Relaxed structures from a DFT study of an adlayer of C6H6 on Si-terminated Mo5Si3(110)

They can include metastable forms and reference structures, such as a clean host or a free molecule. Learned potentials proposed many of the starting structures, and made any amorphous part.

A slab (C36H36Mo50Si40), relaxed in rev-vdW-DF2 with the first 35 atoms held:
162
Lattice="14.0363 0 0 -6.6495 11.9353 0 0 0 27.5" pbc="T T F"
Si 1.071 0.597 6
Si 3.213 1.79 6
Si 5.356 2.984 6
Si 7.498 4.177 6
Si 9.64 5.371 6
Si -2.254 6.564 6
Si -0.111 7.758 6
Si 2.031 8.951 6
Si 4.173 10.145 6
Si 6.316 11.339 6
Mo 5.286 0.589 7.01
Mo 10.893 0.604 7.01
Mo 1.141 2.991 7.01
Mo 9.571 2.977 7.01
Mo -0.181 5.364 7.01
Mo 5.425 5.378 7.01
Mo -4.326 7.765 7.01
Mo 4.104 7.751 7.01
Mo -5.648 10.138 7.01
Mo -0.042 10.152 7.01
Si 8.089 0.597 7.129
Si -1.662 2.984 7.129
Si 2.622 5.371 7.129
Si 6.907 7.758 7.129
Si -2.845 10.145 7.129
Mo 2.634 0.311 8.058
Mo -0.491 0.882 8.058
Mo 6.918 2.699 8.058
Mo 3.793 3.269 8.058
Mo -2.833 5.086 8.058
Mo 8.078 5.656 8.058
Mo 1.451 7.473 8.058
Mo -1.674 8.043 8.058
Mo 5.736 9.86 8.058
Mo 2.611 10.43 8.058
Mo 7.035 0.016 9.418
Mo 9.14 1.186 9.422
Si 4.855 1.414 9.381
Si 1.589 2.191 9.375
Mo 11.311 2.403 9.422
Mo -0.61 3.569 9.414
Si 9.115 3.791 9.41
Si 5.902 4.566 9.386
Mo 1.56 4.792 9.419
Mo 3.678 5.946 9.42
Si -0.649 6.164 9.377
Si 10.154 6.942 9.384
Mo 5.857 7.169 9.429
Mo 7.963 8.341 9.43
Si 3.654 8.547 9.376
Si 0.404 9.354 9.377
Mo -3.891 9.558 9.419
Mo -1.794 10.744 9.42
Si -6.087 10.94 9.373
Si 4.69 11.736 9.374
Mo 2.643 0.296 10.729
Mo 13.532 0.893 10.719
Mo 3.766 3.294 10.732
Mo 1.46 7.451 10.724
Mo -1.679 8.078 10.727
Mo 5.761 9.826 10.722
Mo 2.61 10.453 10.725
Mo 6.934 2.673 10.786
Mo -2.816 5.062 10.77
Mo 8.066 5.703 10.818
Mo 5.276 0.59 11.728
Mo 10.912 0.575 11.728
Mo 1.128 2.99 11.725
Mo -0.173 5.37 11.72
Mo 5.335 5.399 11.706
Mo 4.098 7.748 11.731
Mo -4.311 7.867 11.706
Mo -5.639 10.149 11.73
Mo -0.033 10.157 11.729
Si 8.062 0.585 11.797
Mo 9.611 2.926 11.813
Si -1.635 2.986 11.778
Si 2.59 5.363 11.837
Si 6.898 7.757 11.844
Si -2.819 10.17 11.828
Si -2.242 6.626 12.746
Si 2.034 8.946 12.744
Si 1.069 0.607 12.77
Si 3.197 1.784 12.758
Si 5.287 3.004 12.771
Si 7.388 4.227 12.768
Si 9.656 5.524 12.801
Si -0.097 7.77 12.765
Si 4.194 10.126 12.756
Si 6.32 11.332 12.758
H 11.318 3.588 14.147
C 10.232 3.457 14.169
H 10.422 1.326 14.296
C 9.718 2.166 14.323
C 9.429 4.676 14.522
C 7.929 4.336 14.635
H 7.506 9.127 14.654
H -3.206 10.677 14.655
H 1.843 6.362 14.942
C 8.436 1.955 14.965
H -0.779 11.129 14.951
H 1.073 3.999 15.079
H 7.362 5.161 15.09
H 2.188 10.773 15.095
C 7.615 3.007 15.211
H 8.17 0.948 15.287
H 9.581 7.928 15.309
H 9.835 5.221 15.391
C 2.484 5.603 15.4
C 2.048 4.28 15.488
H -0.94 5.67 15.47
H -1.703 8.037 15.531
C 7.544 8.585 15.603
C -2.836 11.07 15.607
H 6.676 2.871 15.75
H 4.081 6.996 15.824
C -1.473 11.323 15.776
C 3.739 5.961 15.899
H 0.928 8.777 15.861
C 8.708 7.907 15.969
H 2.527 2.274 16.148
C 2.862 3.312 16.08
C 2.387 10.355 16.087
H 5.526 9.122 16.163
C -1.149 6.15 16.431
C 6.432 8.582 16.448
C 4.552 4.995 16.497
C -1.573 7.48 16.464
C 1.681 9.228 16.512
H -4.793 11.091 16.522
C 4.111 3.673 16.592
H 3.897 11.823 16.583
C -3.73 11.307 16.654
H 5.529 5.282 16.895
C 3.343 10.942 16.918
C -1 11.812 16.996
H 6.719 0.05 17.141
H 4.734 2.913 17.069
C 8.76 7.215 17.182
H 9.676 6.699 17.478
H -0.634 4.404 17.595
C -0.979 5.44 17.621
C 6.483 7.89 17.66
C -1.823 8.106 17.687
H -2.15 9.147 17.709
C 1.931 8.682 17.771
C -3.258 11.808 17.869
C 4.755 0.124 18.04
C 7.646 7.205 18.024
H 1.376 7.8 18.1
C 3.591 10.398 18.18
H 5.611 7.883 18.317
C 2.886 9.269 18.605
H 2.694 0.062 18.689
C -1.238 6.062 18.844
H 4.341 10.851 18.831
C -1.658 7.395 18.876
H 5.124 0.506 18.994
H 7.686 6.665 18.972
H 3.081 8.845 19.591
H -1.107 5.509 19.776
H -1.856 7.883 19.832

A slab (C36H36Mo50Si40), relaxed in rev-vdW-DF2 with the first 35 atoms held:
162
Lattice="14.0363 0 0 -6.6495 11.9353 0 0 0 27.5" pbc="T T F"
Si 1.071 0.597 6
Si 3.213 1.79 6
Si 5.356 2.984 6
Si 7.498 4.177 6
Si 9.64 5.371 6
Si -2.254 6.564 6
Si -0.111 7.758 6
Si 2.031 8.951 6
Si 4.173 10.145 6
Si 6.316 11.339 6
Mo 5.286 0.589 7.01
Mo 10.893 0.604 7.01
Mo 1.141 2.991 7.01
Mo 9.571 2.977 7.01
Mo -0.181 5.364 7.01
Mo 5.425 5.378 7.01
Mo -4.326 7.765 7.01
Mo 4.104 7.751 7.01
Mo -5.648 10.138 7.01
Mo -0.042 10.152 7.01
Si 8.089 0.597 7.129
Si -1.662 2.984 7.129
Si 2.622 5.371 7.129
Si 6.907 7.758 7.129
Si -2.845 10.145 7.129
Mo 2.634 0.311 8.058
Mo -0.491 0.882 8.058
Mo 6.918 2.699 8.058
Mo 3.793 3.269 8.058
Mo -2.833 5.086 8.058
Mo 8.078 5.656 8.058
Mo 1.451 7.473 8.058
Mo -1.674 8.043 8.058
Mo 5.736 9.86 8.058
Mo 2.611 10.43 8.058
Mo 7.033 0.014 9.413
Mo 9.14 1.185 9.418
Si 4.854 1.412 9.38
Si 1.588 2.19 9.374
Mo 11.309 2.404 9.423
Mo -0.608 3.571 9.408
Si 9.111 3.794 9.4
Si 5.903 4.569 9.387
Mo 1.561 4.793 9.417
Mo 3.679 5.947 9.42
Si -0.645 6.168 9.377
Si 10.15 6.942 9.385
Mo 5.855 7.171 9.429
Mo 7.961 8.34 9.431
Si 3.651 8.55 9.378
Si 0.406 9.353 9.379
Mo -3.893 9.557 9.421
Mo -1.795 10.741 9.42
Si -6.092 10.938 9.375
Si 4.686 11.738 9.385
Mo 2.64 0.292 10.728
Mo 13.522 0.89 10.72
Mo 3.766 3.292 10.729
Mo 1.463 7.456 10.73
Mo -1.68 8.077 10.732
Mo 5.751 9.829 10.727
Mo 2.611 10.46 10.733
Mo 6.937 2.671 10.783
Mo -2.812 5.068 10.764
Mo 8.068 5.695 10.828
Mo 5.272 0.588 11.726
Mo 1.132 2.988 11.721
Mo -0.17 5.372 11.72
Mo 5.341 5.394 11.71
Mo 4.098 7.745 11.73
Mo -4.31 7.855 11.713
Mo -5.639 10.138 11.731
Mo -0.039 10.159 11.73
Si 8.044 0.579 11.782
Mo 10.9 0.596 11.771
Mo 9.629 2.919 11.789
Si -1.612 3 11.765
Si 2.593 5.362 11.83
Si 6.898 7.754 11.837
Si -2.822 10.167 11.829
Si 1.063 0.604 12.753
Si 3.193 1.779 12.758
Si 5.282 3.001 12.765
Si 7.393 4.197 12.775
Si 9.658 5.499 12.81
Si -2.242 6.619 12.759
Si -0.098 7.773 12.765
Si 2.029 8.961 12.762
Si 4.184 10.129 12.77
Si 6.323 11.324 12.758
C 10.306 3.438 14.09
H 11.384 3.62 14.099
H 10.637 1.324 14.178
C 9.859 2.106 14.155
C 9.45 4.597 14.514
C 7.969 4.181 14.632
H -3.488 10.641 14.584
H 2.008 6.385 14.741
H 6.443 8.829 14.674
C 8.594 1.801 14.81
H 8.593 7.597 14.83
H 1.457 3.967 14.915
H 8.389 0.763 15.083
C 7.733 2.799 15.127
H 7.376 4.94 15.163
C 2.681 5.708 15.273
H -1.242 11.464 15.268
C 2.368 4.352 15.381
H 9.848 5.117 15.403
H 0.242 1.767 15.49
H -0.294 6.558 15.63
H -2.113 8.251 15.622
C -3.355 11.122 15.557
H 6.807 2.59 15.668
H 4.107 7.261 15.739
C 8.04 7.842 15.743
C 6.838 8.546 15.654
C 3.858 6.202 15.836
C -2.094 11.581 15.945
H 6.229 11.718 16.03
C -0.683 1.892 16.059
H 2.988 2.424 16.145
C 3.23 3.486 16.058
H -5.429 10.886 16.111
H -0.462 4.032 16.263
C 12.567 0.777 16.361
C -4.449 11.261 16.415
C -1.077 3.159 16.491
C 4.72 5.341 16.52
C 4.402 3.985 16.633
C -0.664 6.96 16.577
C -1.688 7.909 16.571
H 5.199 9.436 16.744
C 6.142 8.889 16.816
H 5.636 5.735 16.969
C 8.543 7.472 16.992
C 11.386 0.933 17.091
H 9.491 6.934 17.064
C 4.724 0.238 17.198
H 5.066 3.309 17.177
C 11.782 3.315 17.226
H 10.768 0.062 17.324
H 5.712 0.583 17.511
C 10.994 2.202 17.523
H 11.489 4.31 17.571
C -4.282 11.866 17.664
H 0.703 5.803 17.785
C -0.108 6.534 17.786
C -2.163 8.432 17.777
H -2.957 9.182 17.77
C 3.63 0.383 18.056
H 10.068 2.324 18.09
C 6.647 8.525 18.066
C 7.847 7.815 18.153
H 1.509 0.048 18.33
H 3.76 0.852 19.033
C -0.591 7.049 18.991
C -1.617 7.997 18.986
H 6.103 8.793 18.973
H 8.246 7.534 19.13
H -0.161 6.715 19.938
H -1.989 8.405 19.928

A slab (C36H36Mo50Si40), relaxed in rev-vdW-DF2 with the first 35 atoms held:
162
Lattice="14.0363 0 0 -6.6495 11.9353 0 0 0 27.5" pbc="T T F"
Si 1.071 0.597 6
Si 3.213 1.79 6
Si 5.356 2.984 6
Si 7.498 4.177 6
Si 9.64 5.371 6
Si -2.254 6.564 6
Si -0.111 7.758 6
Si 2.031 8.951 6
Si 4.173 10.145 6
Si 6.316 11.339 6
Mo 5.286 0.589 7.01
Mo 10.893 0.604 7.01
Mo 1.141 2.991 7.01
Mo 9.571 2.977 7.01
Mo -0.181 5.364 7.01
Mo 5.425 5.378 7.01
Mo -4.326 7.765 7.01
Mo 4.104 7.751 7.01
Mo -5.648 10.138 7.01
Mo -0.042 10.152 7.01
Si 8.089 0.597 7.129
Si -1.662 2.984 7.129
Si 2.622 5.371 7.129
Si 6.907 7.758 7.129
Si -2.845 10.145 7.129
Mo 2.634 0.311 8.058
Mo -0.491 0.882 8.058
Mo 6.918 2.699 8.058
Mo 3.793 3.269 8.058
Mo -2.833 5.086 8.058
Mo 8.078 5.656 8.058
Mo 1.451 7.473 8.058
Mo -1.674 8.043 8.058
Mo 5.736 9.86 8.058
Mo 2.611 10.43 8.058
Mo 7.035 0.011 9.424
Mo 9.143 1.183 9.424
Si 4.836 1.393 9.379
Si 1.592 2.188 9.38
Mo 11.322 2.398 9.428
Mo -0.609 3.568 9.429
Si 9.127 3.784 9.378
Si 5.872 4.576 9.379
Mo 1.569 4.784 9.427
Mo 3.675 5.955 9.426
Si -0.629 6.165 9.379
Si 10.157 6.957 9.379
Mo 5.855 7.171 9.427
Mo 7.961 8.342 9.428
Si 3.655 8.554 9.375
Si 0.407 9.349 9.378
Mo -3.898 9.559 9.427
Mo -1.792 10.729 9.427
Si -6.095 10.942 9.378
Si 4.691 11.736 9.376
Mo 2.648 0.288 10.728
Mo -0.502 0.909 10.729
Mo 6.934 2.671 10.713
Mo 3.785 3.29 10.737
Mo 11.216 5.059 10.735
Mo 8.066 5.677 10.734
Mo 1.463 7.45 10.725
Mo -1.689 8.067 10.723
Mo 5.75 9.835 10.722
Mo 2.599 10.455 10.727
Mo 5.287 0.586 11.732
Mo 10.889 0.604 11.726
Mo 1.141 2.986 11.733
Mo 9.572 2.976 11.729
Mo -0.181 5.364 11.735
Mo 5.42 5.373 11.74
Mo 4.1 7.758 11.72
Mo 9.708 7.761 11.73
Mo -5.648 10.142 11.73
Mo -0.044 10.15 11.732
Si 8.086 0.596 11.831
Si -1.659 2.982 11.847
Si 2.617 5.366 11.83
Si 6.906 7.756 11.836
Si -2.846 10.143 11.839
Si 7.492 4.162 12.747
Si -0.117 7.759 12.749
Si 6.312 11.341 12.743
Si 1.073 0.597 12.763
Si 3.214 1.783 12.762
Si 5.373 2.966 12.752
Si 9.636 5.367 12.771
Si -2.257 6.569 12.76
Si 2.031 8.953 12.755
Si 4.178 10.142 12.755
H 8.483 9.319 14.611
H 1.956 11.517 14.577
H 4.17 6.735 14.785
H 8.586 2.043 14.932
H -3.205 10.867 14.868
H 11.216 3.651 15.082
H 2.916 4.593 15.083
H -0.777 11.375 15.095
H 11.774 1.235 15.248
C 4.679 5.85 15.177
C -1.836 3.344 15.447
C 3.973 4.656 15.359
H 6.581 6.858 15.371
H 1.671 7.016 15.417
C 12.517 1.986 15.531
C 6.033 5.925 15.514
H 6.303 10.177 15.451
C 2.28 11.932 15.536
C 8.125 9.022 15.602
C 8.91 1.378 15.739
H -0.512 8.174 15.7
C -0.901 4.306 15.835
H -1.149 5.368 15.781
C -2.817 11.276 15.807
C 4.625 3.534 15.878
C -1.455 11.559 15.934
C -0.26 1.591 15.988
H 4.083 2.595 16.023
C 6.682 4.802 16.035
H -4.19 7.782 16.011
H -0.015 0.529 16.06
C 6.904 9.507 16.074
C 5.98 3.61 16.219
C 0.354 3.91 16.306
H 7.74 4.866 16.302
C 0.678 2.553 16.374
C 1.411 7.459 16.384
C 8.89 8.158 16.387
H 2.687 9.994 16.404
C 0.181 8.101 16.544
H 6.484 2.731 16.623
H 1.072 4.664 16.633
C 2.692 11.075 16.559
H 1.659 2.24 16.74
H -4.742 11.262 16.787
C -3.682 11.505 16.88
C 9.305 1.906 16.97
C 5.692 0.13 17.137
H 9.303 2.986 17.129
H 6.761 0.325 17.244
H 3.266 6.879 17.332
C 6.444 9.13 17.338
C 2.304 7.382 17.456
C 8.432 7.782 17.651
H 5.487 9.507 17.703
C -0.161 8.665 17.774
C 3.087 11.606 17.789
H -1.119 9.176 17.892
C 9.72 1.052 17.995
C 3.462 0.093 18.076
C 7.21 8.267 18.125
C 4.825 0.372 18.204
H 9.029 7.11 18.271
H 3.398 10.937 18.595
C 1.962 7.949 18.685
C 0.732 8.59 18.844
H 2.783 0.276 18.912
H 10.036 1.466 18.954
H 5.215 0.774 19.142
H 6.851 7.968 19.112
H 2.658 7.888 19.525
H 0.467 9.036 19.805

A slab (C36H36Mo50Si40), relaxed in rev-vdW-DF2 with the first 35 atoms held:
162
Lattice="14.0363 0 0 -6.6495 11.9353 0 0 0 27.5" pbc="T T F"
Si 1.071 0.597 6
Si 3.213 1.79 6
Si 5.356 2.984 6
Si 7.498 4.177 6
Si 9.64 5.371 6
Si -2.254 6.564 6
Si -0.111 7.758 6
Si 2.031 8.951 6
Si 4.173 10.145 6
Si 6.316 11.339 6
Mo 5.286 0.589 7.01
Mo 10.893 0.604 7.01
Mo 1.141 2.991 7.01
Mo 9.571 2.977 7.01
Mo -0.181 5.364 7.01
Mo 5.425 5.378 7.01
Mo -4.326 7.765 7.01
Mo 4.104 7.751 7.01
Mo -5.648 10.138 7.01
Mo -0.042 10.152 7.01
Si 8.089 0.597 7.129
Si -1.662 2.984 7.129
Si 2.622 5.371 7.129
Si 6.907 7.758 7.129
Si -2.845 10.145 7.129
Mo 2.634 0.311 8.058
Mo -0.491 0.882 8.058
Mo 6.918 2.699 8.058
Mo 3.793 3.269 8.058
Mo -2.833 5.086 8.058
Mo 8.078 5.656 8.058
Mo 1.451 7.473 8.058
Mo -1.674 8.043 8.058
Mo 5.736 9.86 8.058
Mo 2.611 10.43 8.058
Mo 7.034 0.012 9.408
Mo 9.142 1.183 9.417
Si 4.856 1.41 9.379
Si 1.589 2.188 9.375
Mo 11.308 2.403 9.425
Mo -0.605 3.569 9.403
Si 9.108 3.797 9.392
Si 5.905 4.57 9.389
Mo 1.564 4.792 9.416
Mo 3.682 5.947 9.42
Si -0.641 6.168 9.376
Si 10.148 6.943 9.386
Mo 5.856 7.172 9.43
Mo 7.961 8.34 9.432
Si 3.651 8.552 9.379
Si 0.408 9.353 9.379
Mo -3.893 9.556 9.422
Mo -1.795 10.739 9.419
Si -6.093 10.939 9.376
Si 4.687 11.74 9.396
Mo 2.643 0.289 10.729
Mo 13.518 0.888 10.725
Mo 3.767 3.289 10.728
Mo 1.467 7.455 10.73
Mo -1.677 8.076 10.733
Mo 5.749 9.833 10.732
Mo 2.618 10.464 10.738
Mo 6.943 2.672 10.78
Mo -2.809 5.071 10.757
Mo 8.072 5.69 10.835
Mo 5.272 0.587 11.725
Mo 1.135 2.987 11.722
Mo -0.167 5.372 11.721
Mo 5.347 5.391 11.714
Mo 4.103 7.74 11.729
Mo -4.308 7.848 11.716
Mo -5.634 10.132 11.729
Mo -0.039 10.156 11.727
Si 8.03 0.571 11.77
Mo 10.89 0.609 11.821
Mo 9.639 2.917 11.771
Si -1.594 3.009 11.752
Si 2.595 5.359 11.827
Si 6.901 7.752 11.836
Si -2.822 10.163 11.829
Si 1.064 0.601 12.752
Si 3.194 1.777 12.76
Si 5.285 2.998 12.762
Si 7.399 4.183 12.781
Si 9.666 5.481 12.816
Si -2.239 6.615 12.762
Si -0.094 7.771 12.767
Si 2.03 8.962 12.757
Si 4.185 10.12 12.778
Si 6.33 11.32 12.761
C 9.925 2.056 14.017
C 10.354 3.408 14.023
H 10.739 1.297 14.071
H 11.43 3.605 14.062
C 9.485 4.535 14.503
C 8.012 4.093 14.626
C 8.679 1.715 14.704
H 2.196 6.387 14.723
H 6.634 8.844 14.659
H -3.541 10.536 14.656
H 8.772 7.597 14.83
H 8.494 0.665 14.948
H 1.783 3.946 14.955
H -1.172 11.239 14.953
C 7.812 2.688 15.074
H 7.421 4.82 15.203
C 2.91 5.761 15.264
C 2.673 4.393 15.406
H 9.883 5.032 15.404
H 0.586 1.804 15.631
H 6.898 2.442 15.619
H -0.132 6.476 15.617
C 7.047 8.607 15.644
C -3.234 11.052 15.571
H 4.248 7.402 15.686
C 8.244 7.895 15.742
H -2.007 8.105 15.675
C -1.904 11.444 15.741
C 4.06 6.333 15.809
H 6.444 11.812 15.989
C -0.392 1.964 16.093
C 3.584 3.593 16.1
H 3.403 2.521 16.212
C 12.786 0.879 16.294
H -0.109 4.09 16.346
H -5.209 10.98 16.443
C -0.781 3.243 16.493
C 4.968 5.54 16.513
C -0.41 6.949 16.563
C -1.467 7.861 16.595
C -4.173 11.303 16.573
C 4.727 4.171 16.661
H 5.44 9.567 16.724
C 6.38 9.014 16.801
C 5.138 0.148 16.918
C 11.539 1.079 16.892
H 5.861 5.994 16.95
H 10.865 0.233 17.046
C 8.771 7.583 16.996
H 6.182 0.438 17.06
C 12.011 3.442 17.096
H 9.715 7.038 17.074
H 5.429 3.549 17.221
C 11.152 2.36 17.293
H -2.315 4.447 17.414
C 2.867 0.018 17.746
H 1.126 5.941 17.702
C 0.293 6.647 17.732
H 10.174 2.514 17.754
C -1.825 8.474 17.798
H -2.642 9.197 17.819
C 4.198 0.405 17.919
C 6.911 8.709 18.056
C 8.105 7.992 18.153
H 2.131 0.221 18.527
H 4.504 0.907 18.84
C -0.071 7.254 18.935
C -1.128 8.166 18.968
H 6.391 9.03 18.961
H 8.523 7.756 19.134
H 0.474 7.016 19.851
H -1.406 8.646 19.908

A slab (C42H42Mo50Si40), relaxed in rev-vdW-DF2 with the first 35 atoms held:
174
Lattice="14.0363 0 0 -6.6495 11.9353 0 0 0 27.5" pbc="T T F"
Si 1.071 0.597 6
Si 3.213 1.79 6
Si 5.356 2.984 6
Si 7.498 4.177 6
Si 9.64 5.371 6
Si -2.254 6.564 6
Si -0.111 7.758 6
Si 2.031 8.951 6
Si 4.173 10.145 6
Si 6.316 11.339 6
Mo 5.286 0.589 7.01
Mo 10.893 0.604 7.01
Mo 1.141 2.991 7.01
Mo 9.571 2.977 7.01
Mo -0.181 5.364 7.01
Mo 5.425 5.378 7.01
Mo -4.326 7.765 7.01
Mo 4.104 7.751 7.01
Mo -5.648 10.138 7.01
Mo -0.042 10.152 7.01
Si 8.089 0.597 7.129
Si -1.662 2.984 7.129
Si 2.622 5.371 7.129
Si 6.907 7.758 7.129
Si -2.845 10.145 7.129
Mo 2.634 0.311 8.058
Mo -0.491 0.882 8.058
Mo 6.918 2.699 8.058
Mo 3.793 3.269 8.058
Mo -2.833 5.086 8.058
Mo 8.078 5.656 8.058
Mo 1.451 7.473 8.058
Mo -1.674 8.043 8.058
Mo 5.736 9.86 8.058
Mo 2.611 10.43 8.058
Mo 7.036 0.015 9.418
Mo 9.139 1.187 9.423
Si 4.856 1.414 9.381
Si 1.59 2.192 9.374
Mo 11.311 2.403 9.422
Mo -0.61 3.57 9.414
Si 9.116 3.792 9.41
Si 5.902 4.566 9.386
Mo 1.56 4.792 9.418
Mo 3.678 5.946 9.419
Si -0.65 6.165 9.378
Si 10.155 6.941 9.386
Mo 5.857 7.169 9.429
Mo 7.964 8.339 9.43
Si 3.652 8.546 9.375
Si 0.403 9.352 9.377
Mo -3.89 9.557 9.419
Mo -1.793 10.743 9.419
Si -6.086 10.939 9.373
Si 4.689 11.736 9.374
Mo 2.646 0.295 10.726
Mo 13.534 0.892 10.718
Mo 3.766 3.293 10.732
Mo 1.461 7.451 10.727
Mo -1.679 8.076 10.732
Mo 5.761 9.823 10.717
Mo 2.609 10.453 10.725
Mo 6.934 2.672 10.786
Mo -2.815 5.064 10.774
Mo 8.066 5.702 10.817
Mo 5.277 0.589 11.727
Mo 10.911 0.577 11.726
Mo 1.128 2.988 11.724
Mo -0.172 5.369 11.723
Mo 5.334 5.399 11.705
Mo 4.097 7.748 11.729
Mo -4.31 7.864 11.709
Mo -5.636 10.146 11.73
Mo -0.033 10.157 11.728
Si 8.063 0.585 11.799
Mo 9.608 2.927 11.815
Si -1.636 2.985 11.779
Si 2.59 5.361 11.832
Si 6.899 7.756 11.843
Si -2.82 10.168 11.826
Si 2.033 8.951 12.75
Si 6.32 11.327 12.743
Si 1.077 0.6 12.762
Si 3.198 1.784 12.761
Si 5.286 3.003 12.771
Si 7.385 4.228 12.767
Si 9.654 5.522 12.803
Si -2.241 6.624 12.759
Si -0.096 7.771 12.768
Si 4.195 10.126 12.752
H 11.3 3.584 14.145
C 10.214 3.456 14.17
H 10.404 1.325 14.315
C 9.699 2.165 14.334
C 9.416 4.678 14.526
C 7.916 4.34 14.636
H 7.106 9.047 14.647
H -2.804 10.609 14.605
H 13.011 1.819 14.847
H 2.047 6.26 14.782
C 8.416 1.958 14.972
H 1.153 3.945 15.028
H 7.346 5.167 15.087
H -0.399 10.926 15.148
C 7.597 3.013 15.213
H 9.264 7.959 15.208
H 2.64 10.872 15.169
H 8.145 0.952 15.297
C 2.621 5.505 15.328
H 9.822 5.221 15.398
C 2.119 4.211 15.47
H -0.385 5.966 15.617
H -1.817 8 15.648
C 7.242 8.592 15.632
C -2.513 11.004 15.583
H 7.151 11.551 15.68
H 6.656 2.881 15.752
H 4.247 6.857 15.772
H 1.593 8.713 15.817
C 13.058 1.629 15.924
C 3.856 5.844 15.886
C 8.455 7.974 15.946
C -1.163 11.184 15.889
C 2.85 3.249 16.17
C 2.691 10.535 16.209
H 2.459 2.235 16.281
H 5.268 9.138 16.332
H -4.549 11.166 16.284
C 13.513 0.394 16.391
H -1.721 3.588 16.472
C -3.495 11.317 16.525
C 4.586 4.885 16.591
C -0.671 6.416 16.572
C -1.477 7.555 16.589
C 6.21 8.638 16.572
C 2.107 9.318 16.568
C 4.085 3.588 16.732
C -1.367 2.618 16.83
H 10.457 0.329 16.889
H 5.547 5.157 17.036
C -0.79 11.674 17.142
C 8.633 7.388 17.202
C 3.34 11.317 17.169
H 4.65 2.832 17.282
H 0.267 11.79 17.393
H 9.585 6.916 17.455
C 13.588 0.147 17.762
H 0.423 4.977 17.754
C -0.22 5.858 17.772
C 6.387 8.05 17.827
C -1.837 8.141 17.804
H -2.456 9.04 17.813
C -3.125 11.82 17.774
C 2.169 8.879 17.891
C 4.876 0.06 18.082
C 7.597 7.423 18.139
H 7.281 11.109 18.12
C -1.292 2.373 18.203
H 1.706 7.93 18.169
H 2.755 0.14 18.507
C 3.399 10.877 18.493
H 5.577 8.082 18.558
C 13.207 1.139 18.668
H -1.59 3.151 18.909
C 2.813 9.661 18.852
C -0.592 6.436 18.988
C -1.398 7.577 19.003
H 5.167 0.443 19.063
H 7.736 6.964 19.12
H 3.91 11.485 19.242
H 13.266 0.949 19.742
H -0.242 6 19.926
H 2.857 9.321 19.89
H -1.679 8.035 19.954
